Relaxed point defects in TiTeSe3NaLi3 (P21)

Each is one defect in a periodic cell, named by the atoms that it adds and removes. Nearby atoms may have rearranged, and its site needn't be the most stable one. Unless it was free, the lattice is the bulk crystal's, which may come from another functional.

Li in place of one Ti atom (Li19Na6Se18Te6Ti5, charge -3), loosely relaxed in r2SCAN+rVV10:
54
Lattice="1.0523 8.0792 -6.4741 9.2895 0 -6.3057 -7.1848 -8.0792 -6.6425" pbc="T T T"
Na 3.914 0.666 -17.738
Se 1.799 -0.473 -16.108
Li 3.142 1.509 -14.812
Na 1.575 -3.047 -14.68
Ti 0.015 0.087 -14.667
Li 6.429 2.513 -14.507
Te 0.559 2.244 -13.365
Te 0.552 -5.766 -13.331
Se -0.487 -1.674 -13.151
Se 7.836 6.534 -12.922
Se 4.576 2.389 -12.772
Te 3.684 -1.802 -12.6
Ti -3.929 -4.022 -11.459
Li -1.534 -6.061 -11.297
Na 2.602 0.918 -11.275
Ti 4.153 4.165 -11.285
Ti 4.099 -4.003 -11.237
Li 1.261 -2.164 -11.226
Li 6.627 2.093 -11.216
Li 6.131 -1.481 -11.115
Li -1.642 1.825 -10.964
Li 6.203 6.774 -10.996
Li -1.653 -1.14 -10.775
Se -1.961 -3.694 -10.156
Se -5.742 -4.479 -9.971
Se 2.12 -4.484 -10.049
Se 2.26 3.677 -9.969
Se 6.092 4.437 -9.877
Se 0.648 -0.27 -9.693
Se -3.016 -7.649 -9.538
Se -3.264 0.39 -9.484
Se 5.405 0.404 -9.449
Li -6.233 -6.387 -8.294
Li -2.904 -5.278 -8.322
Li 1.504 1.667 -8.27
Na 0.293 4.94 -8.312
Na 0.421 -2.882 -8.227
Li 5.293 2.672 -8.175
Li 4.83 -1.883 -8.108
Li -3.359 -1.721 -8.111
Li 4.736 6.15 -8.141
Li -1.15 0.109 -7.955
Ti 7.305 0.143 -8.01
Te -0.578 2.495 -6.646
Se -1.502 -1.867 -6.494
Se -4.576 -5.741 -6.434
Se 3.639 2.248 -6.33
Te 2.618 6.094 -6.261
Te 2.72 -1.733 -6.181
Li 0.108 4.86 -5.222
Li 0.232 -2.281 -4.866
Na 1.462 0.989 -4.907
Se -3.372 -3.668 -3.402
Se -0.045 -0.414 -2.92

Ti in place of one Li atom (Li17Na6Se18Te6Ti7, charge +3), loosely relaxed in r2SCAN+rVV10:
54
Lattice="1.0523 8.0792 -6.4741 9.2895 0 -6.3057 -7.1848 -8.0792 -6.6425" pbc="T T T"
Na 3.873 1.003 -17.662
Se 1.919 -0.36 -15.992
Na 1.414 -3.133 -14.638
Ti 0.078 0.196 -14.613
Li 3.058 1.743 -14.634
Li 6.38 2.798 -14.638
Te 0.605 2.416 -13.352
Te 0.543 -6.123 -13.275
Se 7.47 6.11 -13.055
Se -0.301 -1.511 -13.003
Te -4.558 -1.707 -12.829
Te 3.906 -1.784 -12.71
Se 4.666 2.445 -12.68
Ti -4.11 -3.929 -11.509
Ti 4.548 -3.892 -11.36
Na 2.657 0.838 -11.377
Li -1.39 1.817 -11.403
Li -1.68 -6.008 -11.306
Li 1.559 -2.256 -11.282
Li -2.166 -1.332 -11.326
Li 6.228 -1.135 -11.096
Ti 4.066 4.112 -11.14
Li 9.508 5.849 -11.101
Li 6.614 2.287 -10.995
Li 6.468 6.829 -10.825
Se -2.146 -3.622 -10.163
Se 2.027 3.559 -9.974
Se 2.914 -4.194 -9.658
Se 5.922 4.509 -9.7
Se -2.907 0.432 -9.565
Se -2.955 -7.636 -9.495
Se 0.944 -0.429 -9.451
Se 5.159 0.377 -9.319
Li -3.677 -2.03 -8.635
Na 0.372 -3.212 -8.527
Li -2.893 -5.291 -8.369
Li -6.249 -6.165 -8.255
Li 4.215 -1.958 -8.204
Ti -1 0.06 -8.204
Li 1.841 1.572 -8.064
Ti 7.035 -0.172 -7.986
Li 5.372 2.65 -8.007
Li 4.826 6.248 -7.975
Na 0.532 4.779 -7.845
Se -1.553 -1.839 -6.779
Te -0.604 2.097 -6.683
Se -4.51 -5.739 -6.48
Se 3.529 2.344 -6.338
Te 2.118 -1.906 -5.994
Ti -0.322 -2.729 -4.788
Na 1.669 0.913 -4.661
Se -2.568 -3.693 -3.89
Se 1.19 3.694 -3.498
Se -0.409 -0.788 -3.245

Ti in place of one Li atom (Li17Na6Se18Te6Ti7, charge +2, atomic moments summing to 0.9 μB), loosely relaxed in r2SCAN+rVV10:
54
Lattice="1.0523 8.0792 -6.4741 9.2895 0 -6.3057 -7.1848 -8.0792 -6.6425" pbc="T T T"
Na 3.869 0.989 -17.674
Se 1.905 -0.373 -16.007
Li 6.385 2.817 -14.675
Na 1.4 -3.139 -14.643
Ti 0.074 0.193 -14.613
Li 3.071 1.744 -14.625
Te 0.531 -6.093 -13.265
Te 0.621 2.418 -13.329
Se -0.331 -1.53 -13.025
Se 7.501 6.134 -13.038
Te -4.562 -1.738 -12.845
Te 3.856 -1.778 -12.728
Se 4.668 2.475 -12.701
Ti -4.108 -3.94 -11.495
Ti 4.538 -3.878 -11.355
Li -1.416 1.877 -11.358
Li -1.673 -6.011 -11.308
Li 1.537 -2.26 -11.283
Li -2.176 -1.326 -11.319
Na 2.707 0.853 -11.343
Li 6.267 -1.168 -11.114
Ti 4.043 4.143 -11.143
Li 9.498 5.831 -11.121
Li 6.585 2.277 -11.014
Li 6.413 6.797 -10.839
Se -2.139 -3.629 -10.161
Se 2.064 3.506 -9.934
Se 2.864 -4.198 -9.687
Se 5.931 4.497 -9.697
Se -2.942 0.426 -9.564
Se -2.95 -7.633 -9.501
Se 0.909 -0.414 -9.495
Se 5.181 0.357 -9.332
Li -3.601 -2.006 -8.551
Na 0.422 -3.175 -8.464
Li -2.875 -5.293 -8.352
Li -6.269 -6.182 -8.255
Li 4.247 -1.971 -8.18
Ti -1.019 0.036 -8.196
Li 1.82 1.581 -8.083
Ti 7.074 -0.159 -7.994
Li 5.347 2.64 -8.029
Li 4.82 6.229 -8.008
Na 0.484 4.755 -7.891
Se -1.555 -1.86 -6.802
Te -0.62 2.094 -6.675
Se -4.52 -5.737 -6.493
Se 3.527 2.331 -6.326
Te 2.195 -1.829 -5.995
Ti -0.205 -2.724 -4.786
Na 1.63 0.917 -4.666
Se -2.61 -3.683 -3.883
Se 1.176 3.681 -3.499
Se -0.359 -0.769 -3.192

One interstitial Li atom (Li37Na12Se36Te12Ti12, charge +1), relaxed in r2SCAN+rVV10:
109
Lattice="9.2895 8.0792 -6.3057 9.2895 -8.0792 -6.3057 -6.1325 8.0792 -13.1165" pbc="T T T"
Se 8.229 4.427 -22.837
Se 11.268 7.619 -22.215
Li 6.879 6.113 -21.106
Li 7.453 10.708 -21.124
Na 10.814 4.908 -20.925
Ti 9.351 8.12 -20.918
Se 8.849 6.349 -19.407
Se 5.72 2.341 -19.269
Se 5.753 10.449 -19.257
Te 4.769 6.261 -19.104
Te 4.746 14.338 -19.144
Te 12.999 6.264 -18.942
Na 3.663 0.888 -17.779
Na 3.782 8.983 -17.755
Ti 5.212 4.108 -17.718
Li 2.33 5.708 -17.749
Ti 5.292 12.205 -17.726
Li 2.331 13.797 -17.725
Ti 13.435 4.089 -17.576
Li 10.579 5.749 -17.552
Li 7.154 6.735 -17.572
Li 7.722 10.125 -17.553
Li 7.746 2.196 -17.473
Se -1.009 4.379 -16.558
Se 3.3 3.593 -16.442
Se 3.371 11.697 -16.435
Se 11.5 3.572 -16.304
Se 7.125 4.453 -16.312
Se 1.956 7.629 -15.964
Se 6.382 0.391 -15.865
Se -1.95 8.433 -15.931
Se 6.353 8.462 -15.837
Se 10.192 7.64 -15.75
Li -2.499 5.775 -14.916
Li -1.858 10.821 -14.813
Li 2.96 9.771 -14.653
Li 5.805 -1.984 -14.62
Li 2.936 1.677 -14.632
Li 6.368 2.691 -14.589
Na 1.497 4.907 -14.626
Li 5.819 6.137 -14.59
Ti 0.068 8.116 -14.649
Li 6.374 10.744 -14.592
Li 11.162 1.685 -14.491
Li 14.583 2.677 -14.466
Ti 8.269 0.084 -14.399
Na 9.803 4.943 -14.438
Ti 8.284 8.136 -14.438
Te 0.51 2.222 -13.251
Li -2.619 8.126 -13.292
Te 0.494 10.266 -13.253
Te 8.761 2.259 -13.067
Se -0.542 6.385 -13.107
Se 7.784 -1.696 -12.913
Se 7.809 6.364 -12.922
Se 4.662 2.305 -12.782
Se 4.643 10.403 -12.788
Te 3.701 6.246 -12.653
Se 12.881 2.329 -12.638
Te 11.967 -1.795 -12.477
Te 11.991 6.295 -12.452
Na 2.697 0.862 -11.264
Ti 4.176 4.075 -11.27
Li 1.328 5.655 -11.278
Na 2.739 8.918 -11.242
Li 9.542 -2.293 -11.066
Li 6.06 -1.367 -11.09
Na 10.965 0.897 -11.064
Li 6.636 2.048 -11.088
Ti 12.448 4.103 -11.12
Li 9.558 5.763 -11.072
Li 6.083 6.712 -11.109
Li 6.623 10.145 -11.101
Li 14.87 2.014 -10.966
Li 14.338 -1.362 -10.941
Li -1.477 6.731 -10.786
Se 2.265 3.58 -9.962
Se -2.081 4.39 -9.994
Se 6.071 -3.658 -9.866
Se 6.103 4.417 -9.875
Se 10.505 -4.439 -9.791
Se 10.574 3.654 -9.746
Se 0.82 7.579 -9.496
Se 5.316 0.391 -9.364
Se 5.295 8.455 -9.381
Se 9.17 -0.406 -9.253
Se 9.153 7.663 -9.262
Se 13.558 0.363 -9.213
Li 1.882 1.678 -8.158
Li 4.789 -1.96 -8.137
Li 5.31 2.684 -8.133
Na 0.493 4.899 -8.1
Li 4.785 6.104 -8.144
Li 10.047 -6.308 -8.036
Na 8.663 -3.131 -8.011
Ti 7.245 0.085 -7.962
Li 10.125 1.731 -7.973
Na 8.647 4.917 -8.022
Ti 7.227 8.157 -7.977
Te -0.554 2.228 -6.759
Te 7.664 -5.81 -6.625
Te 7.691 2.257 -6.589
Se 6.756 6.393 -6.455
Se 6.754 -1.684 -6.45
Se 3.604 2.325 -6.294
Na 1.615 0.896 -4.802
Ti 3.126 4.112 -4.801
Li 5.062 -1.367 -4.605
Li 5.587 2.094 -4.637

One Li vacancy (Li35Na12Se36Te12Ti12, charge -1), relaxed in r2SCAN+rVV10:
107
Lattice="9.2895 8.0792 -6.3057 9.2895 -8.0792 -6.3057 -6.1325 8.0792 -13.1165" pbc="T T T"
Se 8.209 4.447 -22.822
Se 11.251 7.672 -22.224
Li 6.9 6.172 -21.089
Li 7.394 10.779 -21.107
Ti 9.317 8.178 -20.929
Na 10.895 4.993 -20.727
Se 8.842 6.464 -19.414
Se 5.683 2.364 -19.284
Se 5.69 10.447 -19.26
Te 4.773 6.315 -19.11
Te 4.763 14.369 -19.123
Te 13.084 6.279 -18.921
Na 3.701 0.901 -17.785
Ti 5.185 4.127 -17.764
Li 2.336 5.787 -17.735
Na 3.74 9.004 -17.732
Ti 5.199 12.206 -17.735
Li 2.321 13.849 -17.684
Li 7.651 2.1 -17.589
Ti 13.551 4.11 -17.58
Li 7.188 6.735 -17.555
Li 7.685 10.154 -17.579
Se 3.254 3.619 -16.487
Se -1.09 4.461 -16.508
Se 3.284 11.72 -16.425
Se 7.092 4.435 -16.345
Se 11.847 3.492 -16.08
Se 6.36 0.411 -15.873
Se 1.978 7.676 -15.908
Se 6.356 8.499 -15.855
Se 10.205 -0.408 -15.781
Se 10.18 7.807 -15.713
Na 9.77 5.035 -14.817
Li -2.4 6.127 -14.802
Li -1.861 10.789 -14.781
Li 2.89 1.733 -14.664
Li 14.301 2.735 -14.678
Li 5.84 -1.924 -14.579
Li 6.325 2.691 -14.629
Na 1.53 4.949 -14.634
Li 5.867 6.164 -14.614
Ti 0.062 8.176 -14.606
Li 2.942 9.815 -14.619
Li 6.354 10.796 -14.626
Ti 8.302 0.126 -14.48
Li 11.203 1.654 -14.429
Ti 8.288 8.229 -14.425
Te 0.472 2.3 -13.27
Te 8.75 2.33 -13.159
Te 0.505 10.336 -13.213
Se -0.434 6.398 -13.105
Se 7.857 6.388 -12.963
Se 7.853 -1.62 -12.94
Se 4.623 2.318 -12.797
Se 4.686 10.402 -12.802
Te 3.745 6.278 -12.662
Se 12.921 2.307 -12.567
Te 11.96 -1.795 -12.481
Te 11.97 6.25 -12.523
Na 2.607 0.806 -11.354
Ti 4.163 4.099 -11.29
Li 1.313 5.783 -11.273
Li -2.159 6.736 -11.283
Li 6.641 2.069 -11.157
Na 2.776 8.984 -11.225
Li 9.516 -2.351 -11.081
Li 6.123 -1.36 -11.129
Na 10.886 0.903 -11.125
Ti 12.413 4.105 -11.11
Li 9.552 5.732 -11.141
Li 6.133 6.697 -11.133
Li 6.666 10.115 -11.112
Li 14.329 -1.331 -10.933
Li 14.892 2.093 -10.9
Se 2.241 3.645 -9.995
Se -2.154 4.455 -10.043
Se 6.248 -3.653 -9.936
Se 6.098 4.407 -9.892
Se 10.508 -4.468 -9.801
Se 10.486 3.628 -9.806
Se 5.332 0.389 -9.405
Se 5.301 8.415 -9.403
Se 9.169 -0.427 -9.27
Se 9.134 7.665 -9.299
Se 13.519 0.417 -9.229
Li 4.803 -1.996 -8.217
Li 1.825 1.805 -8.167
Li 5.307 2.664 -8.168
Na 0.462 4.979 -8.176
Li 4.796 6.097 -8.145
Li 10.074 -6.351 -8.013
Na 8.711 -3.137 -7.987
Ti 7.242 0.076 -7.986
Li 10.117 1.727 -8.008
Na 8.682 4.946 -8.004
Ti 7.226 8.175 -7.985
Te -0.569 2.339 -6.752
Te 7.632 -5.789 -6.652
Te 7.681 2.254 -6.621
Se 6.747 -1.687 -6.47
Se 6.76 6.405 -6.458
Se 3.608 2.35 -6.324
Na 1.631 0.877 -4.845
Ti 3.127 4.116 -4.8
Li 5.017 -1.344 -4.657
Li 5.583 2.101 -4.627
Se 4.274 0.412 -2.906
